Relaxed structures from a DFT study of these cases:
- the reaction Si-H* + MoO2Cl2 → Si-Cl* + MoHO2Cl on Si(100)-(2×1), with one H on each dimer atom
- the reaction MoO2Cl2 → MoOCl2* + O* on Si(100)-(2×1), with one H on each dimer atom
- the reaction MoO2Cl2 → MoO2Cl* + Cl* (opening one of the surface's Si-Si bonds) on Si(100)-(2×1), with one H on each dimer atom
- MoO2Cl2 adsorbed on Si(100)-(2×1), with one H on each dimer atom
- the reaction Si-H* + MoO2Cl2 → Si-(MoO2Cl2·H)* on Si(100)-(2×1), with one H on each dimer atom
- the reaction Si-H* + MoO2Cl2 → Si-MoO2Cl* + HCl (with one of its O inserted into a bond of the surface) on Si(100)-(2×1), with one H on each dimer atom

They can include metastable forms and reference structures, such as a clean host or a free molecule. Learned potentials proposed many of the starting structures, and made any amorphous part.

A slab (Cl2H24MoO2Si56), relaxed in r2SCAN+rVV10 with the first 32 atoms held:
85
Lattice="10.8715 0 0 0 10.8715 0 0 0 30" pbc="T T F"
H 0.806 0.806 6.006
H 6.239 0.804 6
H 1.912 1.912 6.006
H 7.35 1.914 6
H 3.524 3.524 6.006
H 8.957 3.522 6
H 4.63 4.63 6.006
H 10.068 4.632 6
H 0.804 6.239 6
H 6.242 6.242 6.006
H 7.348 7.348 6.006
H 1.914 7.35 6
H 3.522 8.957 6
H 8.959 8.959 6.006
H 4.632 10.068 6
H 10.066 10.066 6.006
Si 0 0 6.928
Si 5.436 0 6.928
Si 2.718 2.718 6.928
Si 8.154 2.718 6.928
Si 0 5.436 6.928
Si 5.436 5.436 6.928
Si 2.718 8.154 6.928
Si 8.154 8.154 6.928
Si 4.077 1.359 8.287
Si 9.513 1.359 8.287
Si 1.359 4.077 8.287
Si 6.795 4.077 8.287
Si 4.077 6.795 8.287
Si 9.513 6.795 8.287
Si 1.359 9.513 8.287
Si 6.795 9.513 8.287
Si 8.131 0.023 9.644
Si 5.458 2.695 9.644
Si 10.85 2.743 9.643
Si 8.179 5.414 9.642
Si 2.695 5.459 9.646
Si 0.024 8.13 9.645
Si 5.412 8.176 9.643
Si 2.74 10.848 9.642
Si 1.359 1.359 10.916
Si 4.077 4.077 10.921
Si 6.797 6.795 10.915
Si 9.514 9.513 10.92
Si 6.794 1.359 11.083
Si 9.518 4.084 11.082
Si 1.361 6.796 11.088
Si 4.069 9.506 11.082
Si 0.003 0.001 12.234
Si 2.717 2.715 12.235
Si 5.438 5.439 12.232
Si 8.154 8.152 12.234
Si 8.16 2.724 12.474
Si 0.003 5.441 12.493
Si 2.713 8.152 12.496
Si 5.428 10.865 12.474
Si 9.591 1.294 13.715
Si 3.996 1.421 13.72
Si 1.432 3.995 13.733
Si 6.73 4.156 13.716
Si 4.159 6.72 13.732
Si 9.435 6.875 13.737
Si 6.859 9.434 13.714
Si 1.28 9.593 13.737
Si 4.956 3.196 14.925
Si 3.263 4.893 14.91
Si 10.33 8.7 14.929
Si 8.632 10.391 14.923
Si 2.21 0.504 14.957
Si 0.506 2.206 14.953
Si 7.646 5.942 14.951
Si 5.946 7.648 14.95
O 2.544 7.926 16.213
H 0.12 2.58 16.346
H 5.321 2.836 16.327
H 2.932 5.21 16.335
H 8.018 5.558 16.345
H 5.579 8.035 16.344
H 10.65 8.38 16.35
H 8.259 10.763 16.32
H 2.588 0.132 16.352
Cl 0.432 5.787 17.619
Mo 2.106 7.305 17.718
O 1.556 8.607 18.615
Cl 3.935 6.533 18.779

A slab (Cl2H24MoO2Si56), relaxed in r2SCAN+rVV10 with the first 32 atoms held:
85
Lattice="10.8715 0 0 0 10.8715 0 0 0 30" pbc="T T F"
H 0.806 0.806 6.006
H 6.239 0.804 6
H 1.912 1.912 6.006
H 7.35 1.914 6
H 3.524 3.524 6.006
H 8.957 3.522 6
H 4.63 4.63 6.006
H 10.068 4.632 6
H 0.804 6.239 6
H 6.242 6.242 6.006
H 7.348 7.348 6.006
H 1.914 7.35 6
H 3.522 8.957 6
H 8.959 8.959 6.006
H 4.632 10.068 6
H 10.066 10.066 6.006
Si 0 0 6.928
Si 5.436 0 6.928
Si 2.718 2.718 6.928
Si 8.154 2.718 6.928
Si 0 5.436 6.928
Si 5.436 5.436 6.928
Si 2.718 8.154 6.928
Si 8.154 8.154 6.928
Si 4.077 1.359 8.287
Si 9.513 1.359 8.287
Si 1.359 4.077 8.287
Si 6.795 4.077 8.287
Si 4.077 6.795 8.287
Si 9.513 6.795 8.287
Si 1.359 9.513 8.287
Si 6.795 9.513 8.287
Si 8.136 0.022 9.64
Si 5.458 2.697 9.644
Si 10.861 2.735 9.644
Si 8.167 5.416 9.643
Si 2.694 5.464 9.647
Si 0.025 8.132 9.643
Si 5.413 8.162 9.639
Si 2.735 10.86 9.649
Si 4.077 4.083 10.92
Si 6.776 6.78 10.938
Si 9.519 9.516 10.918
Si 1.374 1.379 10.953
Si 6.798 1.356 11.074
Si 9.52 4.08 11.057
Si 1.36 6.802 11.09
Si 4.065 9.493 11.057
Si 8.147 8.154 12.219
Si 0.012 10.867 12.246
Si 2.739 2.758 12.279
Si 5.422 5.408 12.277
Si 5.433 10.832 12.431
Si 8.181 2.718 12.451
Si 10.85 5.449 12.469
Si 2.711 8.167 12.497
Si 9.598 1.294 13.713
Si 4.023 1.372 13.68
Si 1.395 4.046 13.745
Si 6.77 4.128 13.72
Si 4.157 6.751 13.746
Si 9.419 6.878 13.713
Si 6.866 9.435 13.702
Si 1.277 9.592 13.768
Si 2.217 0.534 14.944
Si 0.504 2.225 14.949
Si 10.315 8.675 14.938
Si 8.635 10.391 14.919
Si 5.215 2.902 14.983
Si 7.654 5.939 14.953
Si 5.965 7.657 14.955
Si 3.014 5.152 15.069
O 4.064 3.957 15.501
H 1.831 6.696 15.627
H 5.844 2.277 16.181
H 2.623 0.235 16.344
H 0.119 2.582 16.345
H 8.049 5.572 16.344
H 5.596 8.058 16.344
H 10.585 8.29 16.348
H 8.246 10.764 16.311
Mo 2.271 6.283 17.214
Cl 2.274 8.539 17.499
O 0.911 5.406 17.59
Cl 4.216 5.531 18.117

A slab (Cl2H24MoO2Si56), relaxed in r2SCAN+rVV10 with the first 32 atoms held:
85
Lattice="10.8715 0 0 0 10.8715 0 0 0 30" pbc="T T F"
H 0.806 0.806 6.006
H 6.239 0.804 6
H 1.912 1.912 6.006
H 7.35 1.914 6
H 3.524 3.524 6.006
H 8.957 3.522 6
H 4.63 4.63 6.006
H 10.068 4.632 6
H 0.804 6.239 6
H 6.242 6.242 6.006
H 7.348 7.348 6.006
H 1.914 7.35 6
H 3.522 8.957 6
H 8.959 8.959 6.006
H 4.632 10.068 6
H 10.066 10.066 6.006
Si 0 0 6.928
Si 5.436 0 6.928
Si 2.718 2.718 6.928
Si 8.154 2.718 6.928
Si 0 5.436 6.928
Si 5.436 5.436 6.928
Si 2.718 8.154 6.928
Si 8.154 8.154 6.928
Si 4.077 1.359 8.287
Si 9.513 1.359 8.287
Si 1.359 4.077 8.287
Si 6.795 4.077 8.287
Si 4.077 6.795 8.287
Si 9.513 6.795 8.287
Si 1.359 9.513 8.287
Si 6.795 9.513 8.287
Si 8.131 0.023 9.643
Si 5.459 2.695 9.643
Si 10.849 2.742 9.644
Si 8.179 5.413 9.644
Si 2.693 5.459 9.643
Si 0.023 8.129 9.643
Si 5.414 8.177 9.643
Si 2.741 10.85 9.644
Si 1.36 1.362 10.918
Si 4.075 4.076 10.916
Si 6.798 6.796 10.918
Si 9.512 9.511 10.916
Si 6.798 1.363 11.082
Si 9.516 4.08 11.087
Si 1.353 6.789 11.084
Si 4.077 9.513 11.082
Si -0.001 0.001 12.228
Si 2.716 2.722 12.237
Si 5.436 5.435 12.228
Si 8.157 8.152 12.237
Si 5.439 0.004 12.478
Si 8.157 2.722 12.486
Si 10.87 5.434 12.499
Si 2.714 8.15 12.475
Si 9.591 1.281 13.724
Si 4.008 1.436 13.719
Si 1.436 4 13.741
Si 6.717 4.154 13.724
Si 4.148 6.717 13.714
Si 9.436 6.872 13.741
Si 6.872 9.443 13.719
Si 1.282 9.584 13.713
Si 2.226 0.49 14.93
Si 0.525 2.186 14.935
Si 4.933 3.224 14.945
Si 3.234 4.929 14.945
Si 7.622 5.961 14.933
Si 5.926 7.661 14.93
Si 10.365 8.67 14.944
Si 8.66 10.369 14.945
H 2.598 0.112 16.326
H 0.165 2.509 16.346
H 5.313 2.846 16.338
H 2.884 5.32 16.342
O 10.797 5.363 16.286
H 7.944 5.598 16.345
H 5.549 8.033 16.327
H 10.757 8.32 16.341
H 8.282 10.748 16.339
O 9.272 3.83 17.925
Mo 10.444 5.027 17.898
Cl 1.428 4.297 18.936
Cl 9.666 6.881 18.904

A slab (Cl2H24MoO2Si56), relaxed in r2SCAN+rVV10 with the first 32 atoms held:
85
Lattice="10.8715 0 0 0 10.8715 0 0 0 30" pbc="T T F"
H 0.806 0.806 6.006
H 6.239 0.804 6
H 1.912 1.912 6.006
H 7.35 1.914 6
H 3.524 3.524 6.006
H 8.957 3.522 6
H 4.63 4.63 6.006
H 10.068 4.632 6
H 0.804 6.239 6
H 6.242 6.242 6.006
H 7.348 7.348 6.006
H 1.914 7.35 6
H 3.522 8.957 6
H 8.959 8.959 6.006
H 4.632 10.068 6
H 10.066 10.066 6.006
Si 0 0 6.928
Si 5.436 0 6.928
Si 2.718 2.718 6.928
Si 8.154 2.718 6.928
Si 0 5.436 6.928
Si 5.436 5.436 6.928
Si 2.718 8.154 6.928
Si 8.154 8.154 6.928
Si 4.077 1.359 8.287
Si 9.513 1.359 8.287
Si 1.359 4.077 8.287
Si 6.795 4.077 8.287
Si 4.077 6.795 8.287
Si 9.513 6.795 8.287
Si 1.359 9.513 8.287
Si 6.795 9.513 8.287
Si 8.133 0.025 9.643
Si 5.464 2.69 9.633
Si 2.696 5.459 9.64
Si 0.025 8.129 9.64
Si 5.413 8.169 9.644
Si 2.739 10.854 9.638
Si 10.847 2.742 9.651
Si 8.17 5.421 9.658
Si 1.356 1.352 10.922
Si 4.063 4.05 10.897
Si 6.768 6.785 10.949
Si 9.515 9.512 10.913
Si 6.804 1.372 11.08
Si 9.519 4.09 11.099
Si 1.366 6.8 11.08
Si 4.081 9.517 11.066
Si 2.729 2.7 12.232
Si 5.389 5.388 12.247
Si 8.157 8.156 12.231
Si 0.001 10.865 12.24
Si 5.442 0.001 12.46
Si 8.147 2.739 12.498
Si 0.026 5.449 12.498
Si 2.699 8.188 12.473
Si 9.617 1.32 13.713
Si 4.002 1.396 13.711
Si 1.473 3.996 13.724
Si 4.275 6.889 13.655
Si 9.449 6.884 13.72
Si 6.958 9.544 13.708
Si 6.678 4.142 13.762
Si 1.269 9.589 13.758
Si 0.533 2.217 14.934
Si 7.666 5.946 14.923
Si 6.077 7.738 14.855
Si 2.218 0.499 14.959
Si 4.976 3.08 15.018
Si 10.338 8.677 14.966
Si 8.709 10.438 14.957
O 3.674 6.167 15.078
Si 3.134 4.589 15.29
H 0.147 2.612 16.32
H 5.461 2.577 16.334
H 8.002 5.631 16.339
H 8.283 10.802 16.339
H 2.614 0.158 16.353
H 10.63 8.295 16.371
H 6.067 8.26 16.56
H 2.586 4.532 16.669
Mo 4.627 7.364 16.914
Cl 2.401 7.979 17.037
O 5.19 5.903 17.469
Cl 5.073 8.84 18.668

A slab (Cl2H24MoO2Si56), relaxed in r2SCAN+rVV10 with the first 32 atoms held:
85
Lattice="10.8715 0 0 0 10.8715 0 0 0 30" pbc="T T F"
H 0.806 0.806 6.006
H 6.239 0.804 6
H 1.912 1.912 6.006
H 7.35 1.914 6
H 3.524 3.524 6.006
H 8.957 3.522 6
H 4.63 4.63 6.006
H 10.068 4.632 6
H 0.804 6.239 6
H 6.242 6.242 6.006
H 7.348 7.348 6.006
H 1.914 7.35 6
H 3.522 8.957 6
H 8.959 8.959 6.006
H 4.632 10.068 6
H 10.066 10.066 6.006
Si 0 0 6.928
Si 5.436 0 6.928
Si 2.718 2.718 6.928
Si 8.154 2.718 6.928
Si 0 5.436 6.928
Si 5.436 5.436 6.928
Si 2.718 8.154 6.928
Si 8.154 8.154 6.928
Si 4.077 1.359 8.287
Si 9.513 1.359 8.287
Si 1.359 4.077 8.287
Si 6.795 4.077 8.287
Si 4.077 6.795 8.287
Si 9.513 6.795 8.287
Si 1.359 9.513 8.287
Si 6.795 9.513 8.287
Si 8.129 0.023 9.642
Si 5.458 2.694 9.643
Si 10.849 2.741 9.644
Si 8.177 5.414 9.644
Si 2.696 5.46 9.642
Si 0.024 8.131 9.643
Si 5.413 8.177 9.645
Si 2.742 10.849 9.646
Si 1.359 1.359 10.921
Si 4.078 4.077 10.916
Si 6.794 6.795 10.92
Si 9.511 9.513 10.915
Si 6.789 1.353 11.082
Si 9.513 4.077 11.083
Si 1.367 6.802 11.082
Si 4.076 9.511 11.089
Si 2.72 2.721 12.235
Si 5.433 5.436 12.234
Si 8.154 8.156 12.234
Si 10.869 10.869 12.232
Si 8.148 2.712 12.474
Si 0.008 5.442 12.474
Si 2.723 8.155 12.497
Si 5.434 10.866 12.494
Si 9.577 1.281 13.716
Si 4.004 1.44 13.732
Si 1.44 4.015 13.72
Si 6.717 4.142 13.715
Si 4.156 6.715 13.738
Si 9.449 6.873 13.714
Si 6.873 9.433 13.738
Si 1.276 9.588 13.731
Si 2.173 0.542 14.909
Si 0.48 2.239 14.924
Si 7.676 5.917 14.924
Si 5.978 7.609 14.931
Si 4.93 3.229 14.953
Si 3.226 4.931 14.957
Si 10.362 8.66 14.95
Si 8.662 10.366 14.952
O 2.897 8.378 16.223
H 2.504 0.225 16.334
H 0.115 2.601 16.327
H 5.316 2.854 16.345
H 8.049 5.545 16.321
H 10.729 8.274 16.344
H 8.29 10.751 16.346
H 2.847 5.303 16.352
H 5.658 7.929 16.351
Cl 5.006 10.529 17.615
Mo 3.336 9.007 17.724
O 3.891 7.712 18.629
Cl 1.505 9.781 18.78

A slab (Cl2H24MoO2Si56), relaxed in r2SCAN+rVV10 with the first 32 atoms held:
85
Lattice="10.8715 0 0 0 10.8715 0 0 0 30" pbc="T T F"
H 0.806 0.806 6.006
H 6.239 0.804 6
H 1.912 1.912 6.006
H 7.35 1.914 6
H 3.524 3.524 6.006
H 8.957 3.522 6
H 4.63 4.63 6.006
H 10.068 4.632 6
H 0.804 6.239 6
H 6.242 6.242 6.006
H 7.348 7.348 6.006
H 1.914 7.35 6
H 3.522 8.957 6
H 8.959 8.959 6.006
H 4.632 10.068 6
H 10.066 10.066 6.006
Si 0 0 6.928
Si 5.436 0 6.928
Si 2.718 2.718 6.928
Si 8.154 2.718 6.928
Si 0 5.436 6.928
Si 5.436 5.436 6.928
Si 2.718 8.154 6.928
Si 8.154 8.154 6.928
Si 4.077 1.359 8.287
Si 9.513 1.359 8.287
Si 1.359 4.077 8.287
Si 6.795 4.077 8.287
Si 4.077 6.795 8.287
Si 9.513 6.795 8.287
Si 1.359 9.513 8.287
Si 6.795 9.513 8.287
Si 8.133 0.024 9.639
Si 5.459 2.7 9.644
Si 10.859 2.739 9.644
Si 8.162 5.417 9.647
Si 2.695 5.461 9.647
Si 0.029 8.129 9.639
Si 5.416 8.161 9.643
Si 2.737 10.856 9.647
Si 1.375 1.377 10.942
Si 4.08 4.085 10.925
Si 9.52 9.513 10.905
Si 6.771 6.776 10.951
Si 6.797 1.363 11.074
Si 9.513 4.082 11.06
Si 1.359 6.797 11.087
Si 4.069 9.494 11.061
Si 0.004 0.002 12.226
Si 8.164 8.148 12.214
Si 2.75 2.74 12.271
Si 5.402 5.417 12.302
Si 5.438 10.841 12.434
Si 8.172 2.725 12.462
Si 10.849 5.444 12.468
Si 2.712 8.16 12.491
Si 9.595 1.29 13.708
Si 4.025 1.371 13.702
Si 1.405 4.028 13.72
Si 6.758 4.138 13.739
Si 9.429 6.879 13.727
Si 6.884 9.441 13.679
Si 1.272 9.595 13.727
Si 4.132 6.757 13.791
Si 2.213 0.505 14.943
Si 0.508 2.209 14.934
Si 5.966 7.69 14.942
Si 10.343 8.681 14.939
Si 8.646 10.383 14.917
Si 5.214 2.905 15.015
Si 7.646 5.958 14.961
Si 2.993 5.118 15.102
O 4.066 3.953 15.588
H 5.853 2.267 16.199
H 2.587 0.133 16.339
H 0.122 2.577 16.329
H 5.633 8.172 16.309
H 10.688 8.333 16.342
H 8.249 10.758 16.305
H 8.035 5.595 16.355
H 1.739 4.519 16.461
O 1.34 6.774 17.507
Mo 2.458 5.552 17.576
Cl 4.642 6.091 17.929
Cl 1.852 3.806 18.911

A slab (ClH23MoO2Si56), relaxed in r2SCAN+rVV10 with the first 32 atoms held:
83
Lattice="10.8715 0 0 0 10.8715 0 0 0 30" pbc="T T F"
H 0.806 0.806 6.006
H 6.239 0.804 6
H 1.912 1.912 6.006
H 7.35 1.914 6
H 3.524 3.524 6.006
H 8.957 3.522 6
H 4.63 4.63 6.006
H 10.068 4.632 6
H 0.804 6.239 6
H 6.242 6.242 6.006
H 7.348 7.348 6.006
H 1.914 7.35 6
H 3.522 8.957 6
H 8.959 8.959 6.006
H 4.632 10.068 6
H 10.066 10.066 6.006
Si 0 0 6.928
Si 5.436 0 6.928
Si 2.718 2.718 6.928
Si 8.154 2.718 6.928
Si 0 5.436 6.928
Si 5.436 5.436 6.928
Si 2.718 8.154 6.928
Si 8.154 8.154 6.928
Si 4.077 1.359 8.287
Si 9.513 1.359 8.287
Si 1.359 4.077 8.287
Si 6.795 4.077 8.287
Si 4.077 6.795 8.287
Si 9.513 6.795 8.287
Si 1.359 9.513 8.287
Si 6.795 9.513 8.287
Si 8.133 0.024 9.644
Si 5.465 2.689 9.636
Si 10.844 2.744 9.648
Si 2.696 5.46 9.638
Si 0.02 8.132 9.641
Si 5.418 8.167 9.646
Si 2.744 10.85 9.636
Si 8.166 5.423 9.661
Si 1.354 1.348 10.91
Si 4.067 4.058 10.897
Si 9.504 9.505 10.918
Si 6.771 6.79 10.963
Si 6.802 1.365 11.083
Si 9.512 4.086 11.096
Si 1.367 6.803 11.073
Si 4.093 9.521 11.066
Si 2.731 2.695 12.212
Si 10.87 10.863 12.228
Si 5.392 5.39 12.26
Si 8.148 8.162 12.259
Si 8.141 2.732 12.498
Si 0.012 5.461 12.482
Si 2.714 8.183 12.46
Si 5.459 10.86 12.477
Si 9.607 1.302 13.707
Si 4.003 1.396 13.696
Si 1.445 3.982 13.68
Si 4.314 6.925 13.663
Si 9.447 6.879 13.732
Si 1.282 9.592 13.732
Si 6.692 4.153 13.767
Si 6.938 9.511 13.763
Si 2.21 0.513 14.935
Si 0.519 2.215 14.911
Si 7.65 5.967 14.939
Si 4.973 3.084 14.998
Si 6.039 7.753 15.007
Si 10.377 8.664 14.961
Si 8.725 10.416 14.969
O 3.598 6.165 15.074
Si 3.092 4.547 15.25
H 2.589 0.199 16.337
H 0.147 2.623 16.297
H 5.421 2.598 16.335
H 8.04 5.589 16.327
H 10.766 8.279 16.349
H 8.338 10.8 16.357
H 2.56 4.516 16.641
Mo 4.516 7.028 16.804
Cl 3.169 8.678 17.62
O 5.604 6.206 17.749

A slab (ClH23Si56), relaxed in r2SCAN+rVV10 with the first 32 atoms held:
80
Lattice="10.8715 0 0 0 10.8715 0 0 0 30" pbc="T T F"
H 0.806 0.806 6.006
H 6.239 0.804 6
H 1.912 1.912 6.006
H 7.35 1.914 6
H 3.524 3.524 6.006
H 8.957 3.522 6
H 4.63 4.63 6.006
H 10.068 4.632 6
H 0.804 6.239 6
H 6.242 6.242 6.006
H 7.348 7.348 6.006
H 1.914 7.35 6
H 3.522 8.957 6
H 8.959 8.959 6.006
H 4.632 10.068 6
H 10.066 10.066 6.006
Si 0 0 6.928
Si 5.436 0 6.928
Si 2.718 2.718 6.928
Si 8.154 2.718 6.928
Si 0 5.436 6.928
Si 5.436 5.436 6.928
Si 2.718 8.154 6.928
Si 8.154 8.154 6.928
Si 4.077 1.359 8.287
Si 9.513 1.359 8.287
Si 1.359 4.077 8.287
Si 6.795 4.077 8.287
Si 4.077 6.795 8.287
Si 9.513 6.795 8.287
Si 1.359 9.513 8.287
Si 6.795 9.513 8.287
Si 8.132 0.023 9.644
Si 5.459 2.695 9.642
Si 10.848 2.742 9.644
Si 8.176 5.415 9.642
Si 2.695 5.459 9.643
Si 0.025 8.128 9.643
Si 5.414 8.178 9.643
Si 2.739 10.849 9.643
Si 1.358 1.359 10.918
Si 4.077 4.077 10.919
Si 6.795 6.795 10.917
Si 9.513 9.512 10.915
Si 6.794 1.359 11.084
Si 9.511 4.077 11.081
Si 1.36 6.794 11.085
Si 4.077 9.514 11.082
Si 2.718 2.718 12.235
Si 5.439 5.435 12.234
Si 8.159 8.152 12.234
Si 0.002 10.867 12.233
Si 5.432 0.004 12.484
Si 8.149 2.722 12.482
Si 0.001 5.431 12.484
Si 2.723 8.152 12.485
Si 9.593 1.291 13.716
Si 3.999 1.436 13.73
Si 1.434 3.998 13.728
Si 6.715 4.154 13.728
Si 4.157 6.718 13.727
Si 9.438 6.863 13.726
Si 6.862 9.43 13.722
Si 1.288 9.587 13.726
Si 2.21 0.507 14.95
Si 0.506 2.208 14.95
Si 3.224 4.93 14.945
Si 7.649 5.939 14.949
Si 10.373 8.653 14.937
Si 8.669 10.357 14.91
Si 4.926 3.226 14.951
Si 5.947 7.642 14.953
H 2.581 0.126 16.344
H 0.115 2.585 16.339
H 5.306 2.852 16.344
H 2.846 5.31 16.339
H 8.027 5.559 16.342
H 5.569 8.024 16.344
H 10.726 8.302 16.343
Cl 8.148 0.023 16.856

A slab (Cl2H24MoO2Si56), relaxed in r2SCAN+rVV10 with the first 32 atoms held:
85
Lattice="10.8715 0 0 0 10.8715 0 0 0 30" pbc="T T F"
H 0.806 0.806 6.006
H 6.239 0.804 6
H 1.912 1.912 6.006
H 7.35 1.914 6
H 3.524 3.524 6.006
H 8.957 3.522 6
H 4.63 4.63 6.006
H 10.068 4.632 6
H 0.804 6.239 6
H 6.242 6.242 6.006
H 7.348 7.348 6.006
H 1.914 7.35 6
H 3.522 8.957 6
H 8.959 8.959 6.006
H 4.632 10.068 6
H 10.066 10.066 6.006
Si 0 0 6.928
Si 5.436 0 6.928
Si 2.718 2.718 6.928
Si 8.154 2.718 6.928
Si 0 5.436 6.928
Si 5.436 5.436 6.928
Si 2.718 8.154 6.928
Si 8.154 8.154 6.928
Si 4.077 1.359 8.287
Si 9.513 1.359 8.287
Si 1.359 4.077 8.287
Si 6.795 4.077 8.287
Si 4.077 6.795 8.287
Si 9.513 6.795 8.287
Si 1.359 9.513 8.287
Si 6.795 9.513 8.287
Si 8.135 0.022 9.641
Si 5.458 2.696 9.644
Si 10.862 2.735 9.644
Si 8.168 5.416 9.643
Si 2.694 5.464 9.647
Si 0.025 8.132 9.644
Si 5.413 8.162 9.639
Si 2.735 10.86 9.648
Si 4.077 4.082 10.92
Si 6.776 6.78 10.937
Si 9.519 9.515 10.918
Si 1.375 1.379 10.953
Si 6.798 1.356 11.074
Si 9.521 4.081 11.057
Si 1.359 6.802 11.09
Si 4.065 9.494 11.057
Si 8.146 8.153 12.22
Si 0.012 10.867 12.245
Si 2.739 2.757 12.28
Si 5.422 5.407 12.276
Si 8.181 2.718 12.45
Si 5.433 10.833 12.433
Si 10.851 5.449 12.47
Si 2.711 8.168 12.497
Si 9.598 1.295 13.712
Si 4.023 1.373 13.683
Si 1.397 4.045 13.745
Si 6.77 4.127 13.719
Si 4.157 6.749 13.743
Si 9.419 6.878 13.714
Si 6.865 9.435 13.705
Si 1.277 9.592 13.767
Si 2.216 0.533 14.945
Si 0.504 2.225 14.95
Si 10.314 8.677 14.936
Si 8.634 10.393 14.919
Si 5.216 2.905 14.985
Si 7.654 5.938 14.952
Si 5.963 7.655 14.956
Si 3.016 5.154 15.069
O 4.068 3.963 15.504
H 1.848 6.71 15.619
H 5.846 2.28 16.182
H 2.621 0.228 16.345
H 0.117 2.582 16.346
H 8.05 5.57 16.343
H 5.59 8.05 16.346
H 10.584 8.295 16.347
H 8.246 10.766 16.311
Mo 2.239 6.27 17.209
O 0.861 5.402 17.535
Cl 2.27 8.522 17.521
Cl 4.151 5.483 18.15

A slab (Cl2H24MoO2Si56, net moment 2 μB), relaxed in r2SCAN+rVV10 with the first 32 atoms held:
85
Lattice="10.8715 0 0 0 10.8715 0 0 0 30" pbc="T T F"
H 0.806 0.806 6.005
H 6.239 0.804 6
H 1.912 1.912 6.005
H 7.35 1.914 6
H 3.524 3.524 6.005
H 8.957 3.522 6
H 4.63 4.63 6.005
H 10.068 4.632 6
H 0.804 6.239 6
H 6.242 6.242 6.005
H 7.348 7.348 6.005
H 1.914 7.35 6
H 3.522 8.957 6
H 8.959 8.959 6.005
H 4.632 10.068 6
H 10.066 10.066 6.005
Si 0 0 6.928
Si 5.436 0 6.928
Si 2.718 2.718 6.928
Si 8.154 2.718 6.928
Si 0 5.436 6.928
Si 5.436 5.436 6.928
Si 2.718 8.154 6.928
Si 8.154 8.154 6.928
Si 4.077 1.359 8.287
Si 9.513 1.359 8.287
Si 1.359 4.077 8.287
Si 6.795 4.077 8.287
Si 4.077 6.795 8.287
Si 9.513 6.795 8.287
Si 1.359 9.513 8.287
Si 6.795 9.513 8.287
Si 8.131 0.025 9.642
Si 5.462 2.696 9.643
Si 10.849 2.74 9.64
Si 8.168 5.416 9.648
Si 2.696 5.462 9.643
Si 0.024 8.131 9.643
Si 5.416 8.168 9.648
Si 2.74 10.849 9.64
Si 1.356 1.356 10.914
Si 4.083 4.083 10.914
Si 6.781 6.781 10.943
Si 9.513 9.513 10.914
Si 6.798 1.362 11.084
Si 9.513 4.078 11.075
Si 1.362 6.798 11.084
Si 4.079 9.513 11.074
Si 0 -0.001 12.235
Si 2.723 2.723 12.212
Si 8.154 8.155 12.226
Si 5.418 5.416 12.28
Si 8.167 2.717 12.482
Si 10.865 5.44 12.474
Si 2.717 8.167 12.481
Si 5.441 10.865 12.475
Si 9.592 1.278 13.73
Si 3.976 1.421 13.692
Si 1.422 3.977 13.692
Si 4.153 6.755 13.748
Si 9.434 6.878 13.718
Si 6.878 9.434 13.72
Si 1.279 9.591 13.73
Si 6.755 4.152 13.751
Si 10.364 8.659 14.949
Si 2.207 0.506 14.952
Si 0.506 2.207 14.952
Si 5.163 2.962 15.006
Si 2.96 5.168 15.006
Si 7.666 5.959 14.971
Si 5.959 7.663 14.972
Si 8.659 10.364 14.95
O 4.102 4.105 15.759
H 5.738 2.205 16.143
H 2.2 5.751 16.135
H 2.613 0.138 16.34
H 0.137 2.613 16.339
H 10.746 8.272 16.338
H 8.273 10.745 16.339
H 8.089 5.608 16.352
H 5.602 8.079 16.354
Mo 4.246 4.209 18.03
Cl 6.531 3.882 18.154
Cl 3.85 6.481 18.189
O 3.29 3.191 18.932

A slab (Cl2H24MoO2Si56, net moment 2 μB), relaxed in r2SCAN+rVV10 with the first 32 atoms held:
85
Lattice="10.8715 0 0 0 10.8715 0 0 0 30" pbc="T T F"
H 0.806 0.806 6.005
H 6.239 0.804 6
H 1.912 1.912 6.005
H 7.35 1.914 6
H 3.524 3.524 6.005
H 8.957 3.522 6
H 4.63 4.63 6.005
H 10.068 4.632 6
H 0.804 6.239 6
H 6.242 6.242 6.005
H 7.348 7.348 6.005
H 1.914 7.35 6
H 3.522 8.957 6
H 8.959 8.959 6.005
H 4.632 10.068 6
H 10.066 10.066 6.005
Si 0 0 6.928
Si 5.436 0 6.928
Si 2.718 2.718 6.928
Si 8.154 2.718 6.928
Si 0 5.436 6.928
Si 5.436 5.436 6.928
Si 2.718 8.154 6.928
Si 8.154 8.154 6.928
Si 4.077 1.359 8.287
Si 9.513 1.359 8.287
Si 1.359 4.077 8.287
Si 6.795 4.077 8.287
Si 4.077 6.795 8.287
Si 9.513 6.795 8.287
Si 1.359 9.513 8.287
Si 6.795 9.513 8.287
Si 8.131 0.024 9.641
Si 5.455 2.699 9.643
Si 10.857 2.739 9.643
Si 8.17 5.415 9.645
Si 2.694 5.46 9.647
Si 0.028 8.127 9.64
Si 5.415 8.169 9.643
Si 2.739 10.856 9.646
Si 1.37 1.372 10.935
Si 4.075 4.079 10.924
Si 6.783 6.785 10.934
Si 9.517 9.509 10.904
Si 6.791 1.363 11.077
Si 9.52 4.081 11.069
Si 1.36 6.795 11.09
Si 4.073 9.505 11.069
Si 8.16 8.152 12.22
Si 0.003 10.865 12.22
Si 2.726 2.741 12.268
Si 5.414 5.428 12.267
Si 8.171 2.717 12.46
Si 10.862 5.439 12.484
Si 2.716 8.163 12.485
Si 5.437 10.855 12.46
Si 9.591 1.275 13.699
Si 3.988 1.386 13.715
Si 6.768 4.167 13.715
Si 9.43 6.877 13.725
Si 6.879 9.434 13.699
Si 1.278 9.596 13.727
Si 1.405 4.004 13.752
Si 4.151 6.747 13.752
Si 10.358 8.668 14.942
Si 8.654 10.372 14.929
Si 2.189 0.506 14.973
Si 0.473 2.202 14.957
Si 5.199 2.955 14.963
Si 7.65 5.965 14.972
Si 5.953 7.68 14.958
Si 2.985 5.169 15.06
O 4.106 4.044 15.693
H 5.817 2.339 16.179
H 10.868 2.563 16.317
H 2.367 5.792 16.256
H 5.589 8.155 16.318
H 10.735 8.289 16.335
H 8.265 10.761 16.316
H 2.582 0.107 16.353
H 8.053 5.572 16.351
Mo 4.459 3.683 17.948
Cl 2.245 3.046 18.012
Cl 5.163 5.877 17.999
O 5.454 2.659 18.795
